Relaxed structures from a DFT study of a free-standing 1.22 nm diameter [0001] nanowire of Ru (P63/mmc); 37 atoms per repeat

They can include metastable forms, forms that only their symmetry keeps from distorting, and reference structures, such as a clean host or a free molecule. Many lattices were held, and may come from another functional.

A wire (37 Ru atoms), relaxed in PBEsol:
37
Lattice="4.2646 0 0 0 22.3 0 0 -11.15 19.3124" pbc="T F F"
Ru 1.066 4.334 4.356
Ru 1.066 6.816 4.356
Ru 3.198 5.575 5.029
Ru 3.198 2.958 5.14
Ru 3.198 8.192 5.14
Ru 1.066 2.891 6.573
Ru 1.066 5.575 6.563
Ru 1.066 8.259 6.573
Ru 3.198 4.219 7.344
Ru 3.198 6.931 7.344
Ru 3.198 1.662 7.397
Ru 3.198 9.488 7.397
Ru 1.066 1.563 8.874
Ru 1.066 4.24 8.885
Ru 1.066 6.91 8.885
Ru 1.066 9.587 8.874
Ru 3.198 0.355 9.647
Ru 3.198 2.894 9.637
Ru 3.198 8.256 9.637
Ru 3.198 10.795 9.647
Ru 3.198 5.575 9.656
Ru 1.066 0.365 11.231
Ru 1.066 2.896 11.203
Ru 1.066 5.575 11.198
Ru 1.066 8.254 11.203
Ru 1.066 10.785 11.231
Ru 3.198 1.568 11.97
Ru 3.198 4.251 11.987
Ru 3.198 6.899 11.987
Ru 3.198 9.582 11.97
Ru 1.066 1.606 13.381
Ru 1.066 9.544 13.381
Ru 1.066 4.246 13.522
Ru 1.066 6.904 13.522
Ru 3.198 2.973 14.181
Ru 3.198 5.575 14.175
Ru 3.198 8.177 14.181

A wire (37 Ru atoms), relaxed in r2SCAN:
37
Lattice="4.2646 0 0 0 22.3 0 0 -11.15 19.3124" pbc="T F F"
Ru 1.066 4.335 4.311
Ru 1.066 6.816 4.311
Ru 3.198 5.575 4.991
Ru 3.198 2.922 5.116
Ru 3.198 8.228 5.116
Ru 1.066 2.872 6.543
Ru 1.066 5.575 6.532
Ru 1.066 8.278 6.543
Ru 3.198 4.203 7.331
Ru 3.198 6.947 7.33
Ru 3.198 1.632 7.38
Ru 3.198 9.518 7.38
Ru 1.066 1.527 8.872
Ru 1.066 4.228 8.879
Ru 1.066 6.922 8.879
Ru 1.066 9.623 8.872
Ru 3.198 0.316 9.628
Ru 3.198 2.875 9.631
Ru 3.198 8.275 9.631
Ru 3.198 10.834 9.628
Ru 3.198 5.575 9.656
Ru 1.066 2.87 11.218
Ru 1.066 5.575 11.211
Ru 1.066 8.28 11.218
Ru 1.066 0.326 11.254
Ru 1.066 10.824 11.254
Ru 3.198 1.535 11.989
Ru 3.198 4.247 12.007
Ru 3.198 6.903 12.007
Ru 3.198 9.615 11.989
Ru 1.066 1.566 13.403
Ru 1.066 9.584 13.403
Ru 1.066 4.23 13.554
Ru 1.066 6.92 13.554
Ru 3.198 2.97 14.224
Ru 3.198 5.575 14.209
Ru 3.198 8.18 14.224

A wire (37 Ru atoms, net moment 2.7 μB), relaxed in r2SCAN:
37
Lattice="4.2646 0 0 0 22.3 0 0 -11.15 19.3124" pbc="T F F"
Ru 1.066 4.292 4.305
Ru 1.066 6.862 4.308
Ru 3.198 5.572 4.981
Ru 3.198 2.917 5.091
Ru 3.198 8.227 5.086
Ru 1.066 5.578 6.531
Ru 1.066 2.88 6.552
Ru 1.066 8.268 6.557
Ru 3.198 4.216 7.314
Ru 3.198 6.945 7.318
Ru 3.198 1.614 7.37
Ru 3.198 9.54 7.372
Ru 1.066 1.539 8.878
Ru 1.066 4.229 8.877
Ru 1.066 6.919 8.877
Ru 1.066 9.61 8.872
Ru 3.198 0.288 9.638
Ru 3.198 2.866 9.648
Ru 3.198 8.283 9.65
Ru 3.198 10.862 9.641
Ru 3.198 5.578 9.657
Ru 1.066 0.3 11.218
Ru 1.066 2.866 11.219
Ru 1.066 5.574 11.215
Ru 1.066 8.281 11.212
Ru 1.066 10.852 11.221
Ru 3.198 1.528 11.991
Ru 3.198 4.224 12.012
Ru 3.198 6.923 12.012
Ru 3.198 9.619 11.988
Ru 1.066 1.594 13.447
Ru 1.066 9.556 13.442
Ru 1.066 4.239 13.539
Ru 1.066 6.91 13.541
Ru 3.198 2.948 14.238
Ru 3.198 5.573 14.229
Ru 3.198 8.204 14.233
